Relaxed surfaces of AuAg3 (Pm-3m)

Miller indices refer to the conventional cell with roughly a = 4.1 Å. A slab's termination, or an adsorbate's site, needn't be the most stable one. Unless it was free, the lattice is the bulk crystal's, which may come from another functional.

A (111) slab (12 Ag and 4 Au atoms), relaxed in RPBE:
16
Lattice="5.9458 0 0 2.9729 5.1492 0 0 0 21.6821" pbc="T T F"
Au 0 0 7.246
Ag 2.973 0.003 7.209
Ag 1.489 2.573 7.209
Ag 4.457 2.573 7.209
Ag 1.49 0.861 9.642
Ag 4.455 0.861 9.642
Ag 2.973 3.428 9.642
Au 5.946 3.433 9.649
Au 2.973 1.716 12.033
Ag 5.946 1.721 12.04
Ag 4.463 4.289 12.04
Ag 7.428 4.289 12.04
Au 0 0 14.436
Ag 4.462 2.576 14.473
Ag 7.43 2.576 14.473
Ag 5.946 5.146 14.473

A (111) slab with O added as an adsorbate (36 Ag, 12 Au and 1 O atoms), relaxed in RPBE with the first 24 atoms held:
49
Lattice="8.9188 5.1492 0 0 10.2985 0 0 0 21.6821" pbc="T T F"
Au 0 0 5.996
Ag 1.489 2.573 5.959
Ag 4.457 2.573 5.959
Au 2.973 5.149 5.996
Ag 0 5.152 5.959
Ag 5.946 5.152 5.959
Ag 1.484 7.722 5.959
Ag 4.462 7.722 5.959
Ag 7.43 7.722 5.959
Ag 2.973 10.301 5.959
Au 5.946 10.298 5.996
Ag 7.435 12.872 5.959
Ag 1.49 0.861 8.392
Au 0 3.433 8.399
Ag 2.973 3.428 8.392
Au 5.946 3.433 8.399
Ag 1.482 6.01 8.392
Ag 4.463 6.01 8.392
Ag 7.428 6.01 8.392
Ag 0 8.577 8.392
Au 2.973 8.582 8.399
Ag 5.946 8.577 8.392
Ag 4.455 11.159 8.392
Ag 7.436 11.159 8.392
Ag 0 1.707 10.831
Ag 1.483 4.301 10.777
Ag 4.47 4.284 10.783
Au 0 6.893 10.811
Ag 2.954 6.884 10.825
Au 5.951 6.859 10.787
Ag 1.473 9.436 10.827
Ag 4.449 9.433 10.783
Ag 7.436 9.45 10.777
Au 2.968 12.008 10.787
Ag 5.965 12.033 10.825
Ag 7.446 14.585 10.827
Ag 1.498 2.618 13.204
Ag 4.438 2.578 13.224
Ag 0 5.142 13.187
Au 2.988 5.122 13.18
Ag 5.919 5.157 13.193
Ag 4.481 7.727 13.224
Ag 7.421 7.768 13.204
Ag 3 10.306 13.193
Au 5.931 10.272 13.18
Au 0 0.171 13.264
Ag 1.585 7.647 13.312
Ag 7.334 12.796 13.312
O 0 8.705 14.413

A (111) slab with O added as an adsorbate (36 Ag, 12 Au and 1 O atoms), relaxed in RPBE with the first 24 atoms held:
49
Lattice="8.9188 5.1492 0 0 10.2985 0 0 0 21.6821" pbc="T T F"
Au 0 0 5.996
Ag 1.489 2.573 5.959
Ag 4.457 2.573 5.959
Au 2.973 5.149 5.996
Ag 0 5.152 5.959
Ag 5.946 5.152 5.959
Ag 1.484 7.722 5.959
Ag 4.462 7.722 5.959
Ag 7.43 7.722 5.959
Ag 2.973 10.301 5.959
Au 5.946 10.298 5.996
Ag 7.435 12.872 5.959
Ag 1.49 0.861 8.392
Au 0 3.433 8.399
Ag 2.973 3.428 8.392
Au 5.946 3.433 8.399
Ag 1.482 6.01 8.392
Ag 4.463 6.01 8.392
Ag 7.428 6.01 8.392
Ag 0 8.577 8.392
Au 2.973 8.582 8.399
Ag 5.946 8.577 8.392
Ag 4.455 11.159 8.392
Ag 7.436 11.159 8.392
Au 2.995 1.729 10.831
Ag 1.482 4.283 10.779
Ag 4.465 4.287 10.809
Ag 7.426 4.287 10.809
Au 5.945 6.84 10.831
Ag 2.977 6.873 10.779
Ag 8.914 6.873 10.779
Ag 1.49 9.433 10.779
Ag 4.45 9.44 10.779
Ag 7.44 9.44 10.779
Ag 5.945 12.022 10.809
Au 8.896 12.027 10.831
Au 0.061 0.035 13.138
Au 2.911 5.184 13.138
Au 5.945 10.227 13.138
Ag 1.468 2.593 13.225
Ag 1.503 7.742 13.225
Ag 4.434 7.729 13.225
Ag 7.456 7.729 13.225
Ag 2.98 10.274 13.225
Ag 8.911 10.274 13.225
Ag 4.38 2.529 13.255
Ag 5.945 5.241 13.255
Ag 7.511 12.827 13.255
O 5.945 3.433 14.441

A (111) slab with O added as an adsorbate (36 Ag, 12 Au and 1 O atoms), relaxed in RPBE with the first 24 atoms held:
49
Lattice="8.9188 5.1492 0 0 10.2985 0 0 0 21.6821" pbc="T T F"
Au 0 0 5.996
Ag 1.489 2.573 5.959
Ag 4.457 2.573 5.959
Au 2.973 5.149 5.996
Ag 0 5.152 5.959
Ag 5.946 5.152 5.959
Ag 1.484 7.722 5.959
Ag 4.462 7.722 5.959
Ag 7.43 7.722 5.959
Ag 2.973 10.301 5.959
Au 5.946 10.298 5.996
Ag 7.435 12.872 5.959
Ag 1.49 0.861 8.392
Au 0 3.433 8.399
Ag 2.973 3.428 8.392
Au 5.946 3.433 8.399
Ag 1.482 6.01 8.392
Ag 4.463 6.01 8.392
Ag 7.428 6.01 8.392
Ag 0 8.577 8.392
Au 2.973 8.582 8.399
Ag 5.946 8.577 8.392
Ag 4.455 11.159 8.392
Ag 7.436 11.159 8.392
Ag 0 1.714 10.832
Au 2.945 1.726 10.817
Ag 1.485 4.271 10.811
Ag 4.476 4.296 10.784
Au 0 6.846 10.775
Ag 2.98 6.873 10.771
Au 5.974 6.875 10.817
Ag 1.465 9.439 10.815
Ag 4.443 9.445 10.784
Ag 7.434 9.421 10.811
Ag 5.939 12.022 10.771
Ag 7.454 14.588 10.815
Ag 4.482 2.587 13.21
Ag 5.921 5.142 13.203
Ag 0 5.176 13.204
Au 2.987 5.181 13.168
Ag 1.5 7.699 13.193
Ag 4.437 7.736 13.21
Ag 2.998 10.292 13.203
Au 5.932 10.33 13.168
Ag 7.418 12.848 13.193
Ag 1.573 2.669 13.331
Ag 7.345 7.818 13.331
Au 0 10.154 13.286
O 0 1.613 14.46

A (111) slab with OH added as an adsorbate (36 Ag, 12 Au, 1 H and 1 O atoms), relaxed in RPBE with the first 24 atoms held:
50
Lattice="8.9188 5.1492 0 0 10.2985 0 0 0 21.6821" pbc="T T F"
Au 0 0 5.996
Ag 1.489 2.573 5.959
Ag 4.457 2.573 5.959
Au 2.973 5.149 5.996
Ag 0 5.152 5.959
Ag 5.946 5.152 5.959
Ag 1.484 7.722 5.959
Ag 4.462 7.722 5.959
Ag 7.43 7.722 5.959
Ag 2.973 10.301 5.959
Au 5.946 10.298 5.996
Ag 7.435 12.872 5.959
Ag 1.49 0.861 8.392
Au 0 3.433 8.399
Ag 2.973 3.428 8.392
Au 5.946 3.433 8.399
Ag 1.482 6.01 8.392
Ag 4.463 6.01 8.392
Ag 7.428 6.01 8.392
Ag 0 8.577 8.392
Au 2.973 8.582 8.399
Ag 5.946 8.577 8.392
Ag 4.455 11.159 8.392
Ag 7.436 11.159 8.392
Ag 0 1.72 10.772
Au 2.973 1.717 10.776
Ag 1.466 4.303 10.815
Ag 4.462 4.29 10.772
Au 0 6.866 10.842
Ag 2.953 6.877 10.815
Au 5.946 6.866 10.776
Ag 1.486 9.417 10.815
Ag 4.457 9.439 10.772
Ag 7.452 9.452 10.815
Ag 5.966 12.027 10.815
Ag 7.432 14.566 10.815
Au 0 0.059 13.16
Ag 1.498 2.564 13.21
Ag 4.444 2.57 13.21
Au 3.024 5.12 13.161
Ag 5.942 5.165 13.21
Ag 4.475 7.72 13.21
Ag 7.421 7.713 13.21
Ag 2.976 10.315 13.21
Au 5.895 10.27 13.161
Ag 0 5.03 13.287
Ag 1.591 7.784 13.287
Ag 7.328 12.934 13.287
O 0 6.866 14.709
H 0 6.866 15.679

A (111) slab with OH added as an adsorbate (36 Ag, 12 Au, 1 H and 1 O atoms), relaxed in RPBE with the first 24 atoms held:
50
Lattice="8.9188 5.1492 0 0 10.2985 0 0 0 21.6821" pbc="T T F"
Au 0 0 5.996
Ag 1.489 2.573 5.959
Ag 4.457 2.573 5.959
Au 2.973 5.149 5.996
Ag 0 5.152 5.959
Ag 5.946 5.152 5.959
Ag 1.484 7.722 5.959
Ag 4.462 7.722 5.959
Ag 7.43 7.722 5.959
Ag 2.973 10.301 5.959
Au 5.946 10.298 5.996
Ag 7.435 12.872 5.959
Ag 1.49 0.861 8.392
Au 0 3.433 8.399
Ag 2.973 3.428 8.392
Au 5.946 3.433 8.399
Ag 1.482 6.01 8.392
Ag 4.463 6.01 8.392
Ag 7.428 6.01 8.392
Ag 0 8.577 8.392
Au 2.973 8.582 8.399
Ag 5.946 8.577 8.392
Ag 4.455 11.159 8.392
Ag 7.436 11.159 8.392
Ag 0 1.731 10.823
Au 2.956 1.726 10.819
Ag 1.473 4.284 10.823
Ag 4.462 4.285 10.779
Ag 7.426 4.292 10.779
Au 0 6.846 10.819
Ag 2.969 6.871 10.779
Au 5.963 6.876 10.819
Ag 1.493 9.441 10.779
Ag 4.457 9.434 10.779
Ag 7.445 9.433 10.823
Ag 5.95 12.02 10.779
Ag 5.943 5.116 13.223
Au 3.027 5.18 13.151
Ag 1.514 7.742 13.223
Ag 4.43 7.738 13.223
Au 0 10.236 13.151
Ag 2.975 10.266 13.223
Au 5.892 10.33 13.151
Ag 4.489 12.887 13.223
Ag 7.405 12.892 13.223
Ag 1.606 2.506 13.255
Ag 0 5.287 13.255
Ag 7.313 7.655 13.255
O 0 3.433 14.638
H 0 3.433 15.609

A (111) slab with OH added as an adsorbate (36 Ag, 12 Au, 1 H and 1 O atoms), relaxed in RPBE with the first 24 atoms held:
50
Lattice="8.9188 5.1492 0 0 10.2985 0 0 0 21.6821" pbc="T T F"
Au 0 0 5.996
Ag 1.489 2.573 5.959
Ag 4.457 2.573 5.959
Au 2.973 5.149 5.996
Ag 0 5.152 5.959
Ag 5.946 5.152 5.959
Ag 1.484 7.722 5.959
Ag 4.462 7.722 5.959
Ag 7.43 7.722 5.959
Ag 2.973 10.301 5.959
Au 5.946 10.298 5.996
Ag 7.435 12.872 5.959
Ag 1.49 0.861 8.392
Au 0 3.433 8.399
Ag 2.973 3.428 8.392
Au 5.946 3.433 8.399
Ag 1.482 6.01 8.392
Ag 4.463 6.01 8.392
Ag 7.428 6.01 8.392
Ag 0 8.577 8.392
Au 2.973 8.582 8.399
Ag 5.946 8.577 8.392
Ag 4.455 11.159 8.392
Ag 7.436 11.159 8.392
Au 2.971 1.714 10.782
Ag 1.476 4.283 10.781
Ag 4.476 4.295 10.811
Ag 7.431 4.308 10.834
Au 0.001 6.869 10.782
Ag 2.987 6.861 10.779
Au 5.971 6.851 10.835
Ag 8.904 6.858 10.834
Ag 1.486 9.441 10.805
Ag 4.471 9.431 10.779
Ag 7.438 9.424 10.811
Ag 5.948 12.029 10.781
Ag 1.506 2.583 13.191
Au 2.925 5.143 13.188
Ag 0.013 5.177 13.22
Ag 1.523 7.68 13.223
Ag 4.439 7.735 13.194
Au 0.18 10.195 13.2
Ag 3.029 10.288 13.223
Au 5.927 10.342 13.187
Ag 4.442 12.847 13.22
Ag 7.434 12.852 13.191
Ag 5.797 5.066 13.268
Ag 7.43 7.893 13.267
O 7.419 6.015 14.622
H 7.482 5.98 15.591
